Relaxed crystal structures

FeTiNbO6 (P42nm), relaxed in r2SCAN+U:
{"group": "P4_2nm", "cell": {"a": 4.657, "c": 9.05}, "sites": [["Fe", "2a", 0, 0, 0], ["Ti", "2a", 0, 0, 0.3319], ["Nb", "2a", 0, 0, 0.6661], ["O", "4c", 0.1928, 0.1928, 0.4973], ["O", "4c", 0.1966, 0.1966, 0.1695], ["O", "4c", 0.2003, 0.2003, 0.8284]]}

GdTiNbO6 (P21/c), relaxed in r2SCAN+U:
{"group": "P2_1/n", "cell": {"a": 5.617, "b": 5.223, "c": 14.71, "beta": 90.44}, "sites": [["Gd", "4e", 0.235, 0.7531, -0.0009], ["Nb", "4e", 0.3281, 0.3168, 0.1682], ["Ti", "4e", 0.6918, 0.8226, 0.1677], ["O", "4e", 0.0967, 0.4115, 0.0863], ["O", "4e", 0.9118, 0.914, 0.0884], ["O", "4e", 0.4441, 0.0371, 0.0926], ["O", "4e", 0.5664, 0.5388, 0.0951], ["O", "4e", 0.1389, 0.1471, 0.2588], ["O", "4e", 0.8619, 0.6486, 0.2598]]}

LiGdTi2O6 (Pmn21), relaxed in r2SCAN+U:
{"group": "Pmn2_1", "cell": {"a": 7.496, "b": 5.566, "c": 5.254}, "sites": [["Gd", "2a", 0, 0.8238, 0.986], ["Li", "2a", 0, 0.1656, 0.487], ["Ti", "4b", 0.2559, 0.7246, 0.4875], ["O", "2a", 0, 0.2248, 0.1117], ["O", "2a", 0, 0.746, 0.4202], ["O", "4b", 0.2018, 0.0537, 0.7173], ["O", "4b", 0.2982, 0.4434, 0.3162]]}

NaGdTiO4 (Pnma), relaxed in r2SCAN+U:
{"group": "Pnma", "cell": {"a": 11.673, "b": 6.512, "c": 5.389}, "sites": [["Na", "4a", 0, 0, 0], ["Gd", "4c", 0.2747, 0.25, 0.0028], ["Ti", "4c", 0.0939, 0.25, 0.4447], ["O", "4c", 0.1062, 0.25, 0.7779], ["O", "4c", 0.4506, 0.25, 0.1808], ["O", "8d", 0.1713, 0.0397, 0.2881]]}

GdAgTiO4 (Pnma), relaxed in r2SCAN+U:
{"group": "Pnma", "cell": {"a": 11.933, "b": 6.481, "c": 5.46}, "sites": [["Ag", "4a", 0, 0, 0], ["Gd", "4c", 0.2746, 0.25, 0.0222], ["Ti", "4c", 0.0969, 0.25, 0.4581], ["O", "4c", 0.1111, 0.25, 0.7897], ["O", "4c", 0.4537, 0.25, 0.1547], ["O", "8d", 0.178, 0.0426, 0.3125]]}

NaGdTiO4 (Ama2), relaxed in r2SCAN+U:
{"group": "Ama2", "cell": {"a": 6.936, "b": 11.273, "c": 5.433}, "sites": [["Na", "4a", 0, 0, 0.05], ["Gd", "4b", 0.25, 0.2802, -0.0061], ["Ti", "4b", 0.25, 0.1153, 0.4666], ["O", "4b", 0.25, 0.1054, 0.8035], ["O", "4b", 0.25, 0.9684, 0.3427], ["O", "8c", 0.0572, 0.2002, 0.3191]]}

LiGdTi2O6 (Pmc21), relaxed in r2SCAN+U:
{"group": "Pmc2_1", "cell": {"a": 7.575, "b": 5.269, "c": 5.508}, "sites": [["Gd", "2a", 0, 0.7321, 0.055], ["Li", "2b", 0.5, 0.7103, 0.1202], ["Ti", "4c", 0.2649, 0.2358, 0.0213], ["O", "2a", 0, 0.8407, 0.4684], ["O", "2b", 0.5, 0.6496, 0.4952], ["O", "4c", 0.1942, 0.4534, 0.2747], ["O", "4c", 0.2877, 0.066, 0.6823]]}

LiGdTi2O6 (P21/m), relaxed in r2SCAN+U:
{"group": "P2_1/m", "cell": {"a": 5.394, "b": 7.627, "c": 5.259, "beta": 90.13}, "sites": [["Gd", "2e", 0.0506, 0.25, 0.9891], ["Li", "2e", 0.487, 0.25, 0.4958], ["Ti", "2c", 0, 0, 0.5], ["Ti", "2b", 0.5, 0, 0], ["O", "2e", 0.4891, 0.25, 0.1008], ["O", "2e", 0.9591, 0.25, 0.4213], ["O", "4f", 0.2915, 0.0629, 0.7079], ["O", "4f", 0.8084, 0.0292, 0.8108]]}
